Relaxed structures: Pnnm Ti2Se(010) on Pm-3m RbAu(110)

3 cells of Ti2Se(010) on 5 of RbAu(110), with [001] along [1-1-2]; the film is strained by −0.2% and −3.7% in the plane and +1.9% along its normal. The learned potential PET-MAD placed the film on the substrate, for up to three pairs of terminations. DFT then relaxed up to 6 Å on each side of the interface, with the rest of the substrate held and the rest of the film rigid, and the same atoms of each slab alone.

The interface (40 Au, 40 Rb, 36 Se and 72 Ti atoms), relaxed in r2SCAN+rVV10:
188
Lattice="-8.093 5.7226 0 -4.0465 -11.4453 0 0 0 50.4" pbc="T T F"
Rb -8.096 -8.575 7.003
Rb -4.05 -8.575 7.003
Rb -8.096 -2.853 7.003
Rb -4.05 -2.853 7.003
Rb -8.096 2.87 7.003
Au -10.124 -5.71 7.185
Au -6.077 -5.71 7.185
Au -2.031 -5.71 7.185
Au -6.077 0.012 7.185
Au -2.031 0.012 7.185
Rb -4.05 -11.442 9.936
Au -6.072 -8.578 9.856
Rb -8.096 -5.719 9.936
Rb -4.05 -5.719 9.936
Au -10.118 -2.856 9.856
Au -6.072 -2.856 9.856
Au -2.025 -2.856 9.856
Rb -8.096 0.004 9.936
Rb -4.05 0.004 9.936
Au -6.072 2.867 9.856
Rb -4.046 -8.584 12.74
Au -10.116 -5.723 12.74
Au -6.07 -5.723 12.74
Au -2.023 -5.723 12.74
Rb -8.093 -2.861 12.74
Rb -4.046 -2.861 12.74
Au -6.07 0 12.74
Au -2.023 0 12.74
Rb -8.093 2.861 12.74
Rb -4.046 2.861 12.74
Au -6.07 -8.584 15.602
Rb -8.093 -5.723 15.602
Rb -4.046 -5.723 15.602
Au -10.116 -2.861 15.602
Au -6.07 -2.861 15.602
Au -2.023 -2.861 15.602
Rb -8.093 0 15.602
Rb -4.046 0 15.602
Rb 0 0 15.602
Au -6.07 2.861 15.602
Rb -4.046 -8.584 18.463
Au -10.116 -5.723 18.463
Au -6.07 -5.723 18.463
Au -2.023 -5.723 18.463
Rb -8.093 -2.861 18.463
Rb -4.046 -2.861 18.463
Au -6.07 0 18.463
Au -2.023 0 18.463
Rb -8.093 2.861 18.463
Rb -4.046 2.861 18.463
Au -6.07 -8.584 21.324
Rb -8.093 -5.723 21.324
Rb -4.046 -5.723 21.324
Au -10.116 -2.861 21.324
Au -6.07 -2.861 21.324
Au -2.023 -2.861 21.324
Rb -8.093 0 21.324
Rb -4.046 0 21.324
Rb 0 0 21.324
Au -6.07 2.861 21.324
Rb -3.946 -8.509 23.998
Au -6.151 -5.751 24.048
Rb -8.182 2.887 23.994
Rb -4.045 -3.061 24.141
Au -5.959 -0.005 24.061
Au -10.255 -5.707 24.196
Au -1.838 0.073 24.186
Rb -4.031 2.825 24.209
Rb -8.041 -2.67 24.277
Au -9.922 0.066 25.322
Rb -8.154 -5.451 26.764
Rb -3.825 -0.675 26.763
Rb -4.604 -6.479 26.937
Rb -7.102 1.32 26.879
Rb -4.018 -11.163 27.243
Au -2.636 -3.905 27.434
Au -8.949 -1.111 27.732
Au -6.19 -2.8 27.818
Au -3.122 1.902 28.493
Au -5.576 3.511 28.55
Se -4.004 -8.395 29.571
Se -6.67 -6.445 29.617
Se -9.418 -4.552 29.615
Ti -4.14 -3.124 29.55
Ti -7.062 -1.119 29.644
Ti -9.699 0.822 29.644
Ti -9.69 -2.09 30.216
Ti -4.262 -5.938 30.315
Ti -7.007 -4.024 30.265
Ti -2.136 0.004 30.523
Ti -4.842 1.846 30.528
Ti -7.544 3.825 30.519
Se -4.659 -0.753 30.688
Se -7.366 1.197 30.742
Se -1.935 -2.598 30.803
Ti -6.189 -8.627 30.927
Ti -8.898 -6.706 30.939
Ti -11.594 -4.802 30.948
Se -2.252 -5.935 31.812
Se -4.966 -4.004 31.77
Se -7.677 -2.125 31.803
Ti -3.753 -8.023 32.324
Ti -6.443 -6.113 32.327
Ti -9.147 -4.216 32.331
Se -5.27 -10.163 32.726
Se -7.967 -8.266 32.714
Se -10.665 -6.356 32.726
Ti -3.63 -2.131 32.831
Ti -0.969 -1.213 32.799
Ti -6.325 -0.233 32.813
Ti -3.668 0.665 32.763
Ti -9.031 1.693 32.845
Ti -6.37 2.584 32.78
Ti -3.941 -5.419 33.656
Ti -6.628 -3.521 33.655
Ti -9.341 -1.621 33.666
Ti -5.879 -8.161 34.245
Ti -8.568 -6.259 34.246
Ti -11.267 -4.344 34.249
Ti -2.099 0.034 35.031
Ti -4.796 1.942 35.031
Ti -7.494 3.849 35.031
Ti -2.099 -2.828 35.069
Ti -4.797 -0.92 35.069
Ti -7.494 0.987 35.069
Se -4.538 -3.413 35.181
Se -7.236 -1.506 35.181
Se -9.933 0.402 35.181
Ti -3.348 -7.456 35.572
Ti -6.046 -5.548 35.572
Ti -8.744 -3.641 35.572
Se -4.814 -9.521 36.147
Se -7.512 -7.613 36.147
Se -10.209 -5.705 36.147
Ti -3.601 -4.946 36.977
Ti -6.299 -3.038 36.977
Se -1.065 -1.369 36.976
Ti -8.997 -1.131 36.977
Se -3.762 0.538 36.976
Se -6.46 2.446 36.976
Ti -3.501 -1.948 37.462
Ti -6.199 -0.041 37.462
Ti -8.896 1.867 37.462
Ti -5.527 -7.674 37.802
Ti -8.225 -5.766 37.802
Ti -10.922 -3.859 37.802
Se -3.089 -7.086 38.277
Se -5.787 -5.178 38.277
Se -8.485 -3.271 38.277
Ti -1.577 0.773 38.263
Ti -4.274 2.68 38.263
Ti -6.972 4.588 38.263
Se -2.79 -3.808 39.064
Se -5.488 -1.9 39.064
Se -8.186 0.007 39.064
Ti -1.329 -1.739 39.667
Ti -4.027 0.168 39.667
Ti -6.725 2.076 39.667
Se -6.543 -9.112 40.016
Se -9.241 -7.204 40.016
Se -11.939 -5.297 40.016
Ti -4.105 -8.524 40.211
Ti -6.803 -6.617 40.211
Ti -4.109 -5.669 40.228
Ti -9.5 -4.709 40.211
Ti -6.807 -3.761 40.228
Ti -9.505 -1.854 40.228
Ti -3.862 -2.462 40.95
Ti -6.56 -0.555 40.95
Ti -9.257 1.353 40.95
Ti -1.893 0.325 41.536
Ti -4.591 2.233 41.536
Ti -7.289 4.14 41.536
Ti -5.717 -7.939 42.347
Ti -8.414 -6.032 42.347
Ti -11.112 -4.124 42.347
Ti -3.012 -6.979 42.394
Ti -5.71 -5.071 42.394
Ti -8.407 -3.164 42.394
Se -3.197 -4.382 42.6
Se -5.895 -2.475 42.6
Ti -1.672 -2.22 42.567
Se -8.593 -0.567 42.6
Ti -4.37 -0.313 42.567
Ti -7.068 1.595 42.567
Se -0.311 -0.299 43.479
Se -3.009 1.609 43.479
Se -5.706 3.517 43.479

The strained slab of Pnnm Ti2Se(010) alone (36 Se and 72 Ti atoms), relaxed in r2SCAN+rVV10:
108
Lattice="-8.093 5.7226 0 -4.0465 -11.4453 0 0 0 28" pbc="T T F"
Se -3.959 -8.322 7.023
Se -6.657 -6.414 7.023
Se -9.354 -4.506 7.023
Ti -4.255 -3.014 7.165
Ti -6.951 -1.107 7.165
Ti -9.65 0.801 7.165
Ti -4.237 -5.853 7.672
Ti -6.934 -3.945 7.672
Ti -9.633 -2.038 7.672
Ti -2.087 0.049 8.075
Ti -4.785 1.957 8.075
Ti -7.483 3.864 8.075
Se -1.915 -2.568 8.199
Se -4.613 -0.66 8.2
Se -7.31 1.247 8.199
Ti -6.149 -8.56 8.374
Ti -8.847 -6.652 8.374
Ti -11.544 -4.745 8.374
Se -2.246 -5.9 9.281
Se -4.944 -3.993 9.281
Se -7.642 -2.085 9.281
Ti -3.718 -7.983 9.781
Ti -6.415 -6.075 9.781
Ti -9.113 -4.168 9.781
Se -5.223 -10.11 10.19
Se -7.921 -8.203 10.19
Se -10.619 -6.295 10.19
Ti -3.603 -2.096 10.309
Ti -0.93 -1.177 10.251
Ti -6.301 -0.189 10.309
Ti -3.628 0.731 10.251
Ti -8.999 1.719 10.309
Ti -6.326 2.638 10.251
Ti -3.913 -5.395 11.143
Ti -6.61 -3.488 11.143
Ti -9.308 -1.58 11.143
Ti -5.835 -8.112 11.722
Ti -8.532 -6.205 11.722
Ti -11.23 -4.297 11.722
Ti -2.067 -2.787 12.543
Ti -4.764 -0.88 12.543
Ti -2.066 0.075 12.506
Ti -7.462 1.028 12.543
Ti -4.764 1.982 12.506
Ti -7.462 3.89 12.506
Se -4.506 -3.372 12.655
Se -7.203 -1.465 12.655
Se -9.901 0.443 12.655
Ti -3.316 -7.415 13.047
Ti -6.014 -5.507 13.047
Ti -8.711 -3.6 13.047
Se -4.782 -9.48 13.621
Se -7.479 -7.572 13.621
Se -10.177 -5.665 13.621
Ti -3.569 -4.905 14.452
Ti -6.267 -2.997 14.452
Se -1.032 -1.328 14.451
Ti -8.964 -1.09 14.452
Se -3.73 0.579 14.451
Se -6.428 2.487 14.451
Ti -3.468 -1.908 14.937
Ti -6.166 0 14.937
Ti -8.864 1.907 14.937
Ti -5.495 -7.633 15.277
Ti -8.192 -5.725 15.277
Ti -10.89 -3.818 15.277
Ti -1.544 0.814 15.737
Ti -4.242 2.721 15.737
Ti -6.94 4.629 15.737
Se -3.057 -7.045 15.752
Se -5.755 -5.138 15.752
Se -8.452 -3.23 15.752
Se -2.758 -3.767 16.538
Se -5.456 -1.86 16.538
Se -8.153 0.048 16.538
Ti -1.297 -1.698 17.142
Ti -3.995 0.209 17.142
Ti -6.692 2.117 17.142
Se -6.511 -9.071 17.49
Se -9.209 -7.164 17.49
Se -11.906 -5.256 17.49
Ti -4.072 -8.484 17.686
Ti -6.77 -6.576 17.686
Ti -4.077 -5.628 17.703
Ti -9.468 -4.668 17.686
Ti -6.774 -3.72 17.703
Ti -9.472 -1.813 17.703
Ti -3.83 -2.421 18.425
Ti -6.527 -0.514 18.425
Ti -9.225 1.394 18.425
Ti -1.861 0.366 19.011
Ti -4.559 2.273 19.011
Ti -7.256 4.181 19.011
Ti -5.684 -7.898 19.822
Ti -8.382 -5.991 19.822
Ti -11.08 -4.083 19.822
Ti -2.979 -6.938 19.868
Ti -5.677 -5.03 19.868
Ti -8.375 -3.123 19.868
Ti -1.64 -2.18 20.042
Ti -4.338 -0.272 20.042
Ti -7.035 1.635 20.042
Se -3.165 -4.342 20.075
Se -5.863 -2.434 20.075
Se -8.56 -0.526 20.075
Se -0.279 -0.258 20.953
Se -2.976 1.65 20.953
Se -5.674 3.557 20.953

The interface (40 Au, 40 Rb, 36 Se and 72 Ti atoms), relaxed in r2SCAN+rVV10:
188
Lattice="-8.093 5.7226 0 -4.0465 -11.4453 0 0 0 50.4" pbc="T T F"
Rb -8.096 -8.575 7.176
Rb -4.05 -8.575 7.176
Rb -8.096 -2.853 7.176
Rb -4.05 -2.853 7.176
Rb -8.096 2.87 7.176
Au -10.124 -5.71 7.358
Au -6.077 -5.71 7.358
Au -2.031 -5.71 7.358
Au -6.077 0.012 7.358
Au -2.031 0.012 7.358
Au -6.072 -8.578 10.029
Au -10.118 -2.856 10.029
Au -6.072 -2.856 10.029
Au -2.025 -2.856 10.029
Au -6.072 2.867 10.029
Rb -4.05 -11.442 10.109
Rb -8.096 -5.719 10.109
Rb -4.05 -5.719 10.109
Rb -8.096 0.004 10.109
Rb -4.05 0.004 10.109
Rb -4.046 -8.584 12.913
Au -10.116 -5.723 12.913
Au -6.07 -5.723 12.913
Au -2.023 -5.723 12.913
Rb -8.093 -2.861 12.913
Rb -4.046 -2.861 12.913
Au -6.07 0 12.913
Au -2.023 0 12.913
Rb -8.093 2.861 12.913
Rb -4.046 2.861 12.913
Au -6.07 -8.584 15.775
Rb -8.093 -5.723 15.775
Rb -4.046 -5.723 15.775
Au -10.116 -2.861 15.775
Au -6.07 -2.861 15.775
Au -2.023 -2.861 15.775
Rb -8.093 0 15.775
Rb -4.046 0 15.775
Rb 0 0 15.775
Au -6.07 2.861 15.775
Rb -4.046 -8.584 18.636
Au -10.116 -5.723 18.636
Au -6.07 -5.723 18.636
Au -2.023 -5.723 18.636
Rb -8.093 -2.861 18.636
Rb -4.046 -2.861 18.636
Au -6.07 0 18.636
Au -2.023 0 18.636
Rb -8.093 2.861 18.636
Rb -4.046 2.861 18.636
Au -6.07 -8.584 21.497
Rb -8.093 -5.723 21.497
Rb -4.046 -5.723 21.497
Au -10.116 -2.861 21.497
Au -6.07 -2.861 21.497
Au -2.023 -2.861 21.497
Rb -8.093 0 21.497
Rb -4.046 0 21.497
Rb 0 0 21.497
Au -6.07 2.861 21.497
Rb -3.959 -8.614 24.201
Au -6.103 -5.724 24.228
Au -6.168 0.108 24.162
Rb -8.097 -2.748 24.312
Au -1.913 0.041 24.316
Rb -8.073 2.961 24.295
Rb -8.069 -8.53 24.367
Rb -4.061 -2.966 24.37
Au -10.023 -5.704 24.472
Au -2.072 -5.718 24.45
Rb -4.181 -0.176 26.705
Rb -4.492 -6.6 27.055
Rb -7.779 -5.052 27.149
Rb -8.059 0.425 27.112
Rb -12.004 -5.376 27.253
Au -9.717 -2.378 27.448
Au -5.369 3.731 27.723
Au -6.694 -8.929 27.791
Au -5.832 -2.57 28.346
Au -3.27 -4.058 28.412
Se -2.708 -0.83 29.405
Se -5.543 0.958 29.398
Se -8.203 2.956 29.361
Ti -8.152 -8.441 30.019
Ti -5.653 -10.154 30.167
Se -3.942 -8.206 30.223
Ti -10.607 -6.724 30.157
Se -6.59 -6.272 30.209
Se -9.353 -4.454 30.207
Ti -9.528 -1.853 30.179
Ti -4.079 -5.608 30.429
Ti -6.857 -3.706 30.451
Ti -4.122 -2.698 30.505
Ti -6.859 -0.908 30.496
Ti -9.521 1.029 30.485
Ti -1.129 -1.404 31.292
Ti -3.912 0.422 31.305
Ti -6.611 2.289 31.297
Ti -11.402 -4.472 31.841
Ti -5.966 -8.182 31.902
Ti -8.621 -6.315 31.89
Ti -2.982 -6.905 32.565
Ti -5.691 -4.983 32.605
Ti -3.006 -4.042 32.641
Ti -8.414 -3.069 32.573
Ti -8.411 -0.234 32.648
Ti -5.711 -2.141 32.656
Se -3.26 -1.549 32.829
Se -8.671 2.26 32.833
Se -5.982 0.339 32.861
Ti -1.744 0.623 33.181
Ti -4.444 2.518 33.188
Ti -7.123 4.415 33.178
Se -4.31 -8.767 33.741
Se -9.725 -4.948 33.739
Se -7.019 -6.854 33.776
Se -4.024 -5.492 34.561
Se -6.731 -3.581 34.567
Ti -1.482 -1.886 34.596
Se -9.425 -1.676 34.556
Ti -4.176 0.021 34.599
Ti -6.882 1.934 34.601
Ti -4.286 -2.992 35.051
Ti -6.983 -1.085 35.051
Ti -9.681 0.823 35.051
Ti -6.311 -8.716 35.398
Ti -9.009 -6.809 35.398
Ti -11.707 -4.901 35.398
Ti -3.515 -7.624 35.876
Ti -6.213 -5.716 35.876
Ti -8.91 -3.809 35.876
Se -2.003 0.244 35.88
Se -4.701 2.151 35.88
Se -7.399 4.059 35.88
Se -2.3 -3.055 36.709
Se -4.997 -1.148 36.709
Se -7.695 0.76 36.709
Ti -3.763 -5.119 37.282
Ti -6.46 -3.211 37.282
Ti -9.158 -1.304 37.282
Se -5.276 -7.248 37.675
Se -7.973 -5.341 37.675
Se -10.671 -3.433 37.675
Ti -5.015 -9.739 37.788
Ti -7.713 -7.832 37.788
Ti -10.411 -5.924 37.788
Ti -0.97 -1.16 37.823
Ti -3.668 0.748 37.823
Ti -6.366 2.655 37.823
Ti -3.948 -2.518 38.599
Ti -6.646 -0.61 38.599
Ti -9.343 1.297 38.599
Ti -3.155 -7.115 39.157
Ti -5.853 -5.207 39.157
Ti -8.55 -3.3 39.157
Ti -6.153 -8.491 40.042
Ti -8.851 -6.583 40.042
Ti -11.548 -4.676 40.042
Ti -2.088 0.115 40.037
Ti -4.786 2.023 40.037
Ti -7.484 3.93 40.037
Se -1.842 -2.401 40.102
Se -4.539 -0.493 40.102
Se -7.237 1.414 40.102
Ti -3.343 -4.524 40.537
Ti -6.04 -2.617 40.537
Ti -8.738 -0.709 40.537
Se -4.805 -6.59 41.017
Se -7.503 -4.683 41.017
Se -10.201 -2.775 41.017
Ti -3.623 -2.058 41.893
Ti -6.321 -0.151 41.893
Ti -9.019 1.757 41.893
Se -5.17 -9.959 42.148
Se -7.868 -8.052 42.148
Se -10.565 -6.144 42.148
Ti -0.931 -1.109 42.191
Ti -3.628 0.798 42.191
Ti -6.326 2.706 42.191
Ti -2.777 -6.582 42.546
Ti -5.474 -4.675 42.546
Ti -8.172 -2.767 42.546
Ti -5.491 -7.545 43.111
Ti -8.189 -5.638 43.111
Ti -10.886 -3.73 43.111
Se -3.071 -4.137 43.287
Se -5.769 -2.229 43.287
Se -8.466 -0.321 43.287

The strained slab of Pnnm Ti2Se(010) alone (36 Se and 72 Ti atoms), relaxed in r2SCAN+rVV10:
108
Lattice="-8.093 5.7226 0 -4.0465 -11.4453 0 0 0 28" pbc="T T F"
Se -2.803 -0.9 7.014
Se -5.5 1.007 7.014
Se -8.199 2.915 7.014
Se -3.962 -8.262 7.84
Se -6.66 -6.354 7.839
Se -9.358 -4.446 7.839
Ti -5.481 -10.41 7.884
Ti -8.181 -8.5 7.883
Ti -10.877 -6.594 7.882
Ti -4.142 -5.652 8.075
Ti -6.839 -3.745 8.075
Ti -9.537 -1.837 8.075
Ti -4.139 -2.787 8.157
Ti -6.837 -0.879 8.157
Ti -9.535 1.028 8.157
Ti -1.206 -1.502 8.96
Ti -3.903 0.407 8.96
Ti -6.601 2.314 8.96
Ti -5.976 -8.248 9.532
Ti -8.674 -6.34 9.532
Ti -11.371 -4.433 9.532
Ti -3.019 -6.928 10.255
Ti -5.717 -5.02 10.255
Ti -3.024 -4.073 10.297
Ti -8.414 -3.113 10.255
Ti -5.722 -2.166 10.297
Ti -8.42 -0.258 10.297
Se -3.288 -1.583 10.508
Se -5.985 0.325 10.508
Se -8.683 2.232 10.508
Ti -1.756 0.584 10.852
Ti -4.454 2.491 10.852
Ti -7.151 4.399 10.852
Se -4.337 -8.792 11.418
Se -7.035 -6.884 11.418
Se -9.732 -4.977 11.418
Se -4.042 -5.514 12.231
Se -6.739 -3.607 12.231
Se -9.437 -1.699 12.231
Ti -1.5 -1.915 12.268
Ti -4.198 -0.007 12.268
Ti -6.896 1.9 12.268
Ti -4.301 -3.019 12.719
Ti -6.998 -1.112 12.719
Ti -9.696 0.796 12.719
Ti -6.326 -8.743 13.065
Ti -9.024 -6.835 13.065
Ti -11.722 -4.928 13.065
Ti -3.53 -7.651 13.543
Ti -6.228 -5.743 13.543
Ti -8.925 -3.836 13.543
Se -2.018 0.217 13.548
Se -4.716 2.125 13.548
Se -7.414 4.032 13.548
Se -2.314 -3.082 14.376
Se -5.012 -1.175 14.376
Se -7.71 0.733 14.376
Ti -3.778 -5.146 14.95
Ti -6.475 -3.238 14.95
Ti -9.173 -1.33 14.95
Se -5.291 -7.275 15.343
Se -7.988 -5.368 15.343
Se -10.686 -3.46 15.343
Ti -5.03 -9.766 15.455
Ti -7.728 -7.858 15.455
Ti -10.426 -5.951 15.455
Ti -0.985 -1.187 15.49
Ti -3.683 0.721 15.49
Ti -6.381 2.629 15.49
Ti -3.963 -2.545 16.266
Ti -6.661 -0.637 16.266
Ti -9.358 1.271 16.266
Ti -3.17 -7.142 16.824
Ti -5.868 -5.234 16.824
Ti -8.565 -3.326 16.824
Ti -6.168 -8.518 17.71
Ti -8.866 -6.61 17.71
Ti -11.563 -4.702 17.71
Ti -2.103 0.088 17.704
Ti -4.801 1.996 17.704
Ti -7.498 3.904 17.704
Se -1.857 -2.427 17.77
Se -4.554 -0.52 17.77
Se -7.252 1.388 17.77
Ti -3.358 -4.551 18.205
Ti -6.055 -2.643 18.205
Ti -8.753 -0.736 18.205
Se -4.82 -6.617 18.684
Se -7.518 -4.71 18.684
Se -10.216 -2.802 18.684
Ti -3.638 -2.085 19.561
Ti -6.336 -0.178 19.561
Ti -9.034 1.73 19.561
Se -5.185 -9.986 19.815
Se -7.883 -8.078 19.815
Se -10.58 -6.171 19.815
Ti -0.946 -1.136 19.858
Ti -3.643 0.771 19.858
Ti -6.341 2.679 19.858
Ti -2.792 -6.609 20.214
Ti -5.489 -4.701 20.214
Ti -8.187 -2.794 20.214
Ti -5.506 -7.572 20.778
Ti -8.204 -5.664 20.778
Ti -10.902 -3.757 20.778
Se -3.086 -4.163 20.954
Se -5.784 -2.256 20.954
Se -8.482 -0.348 20.954
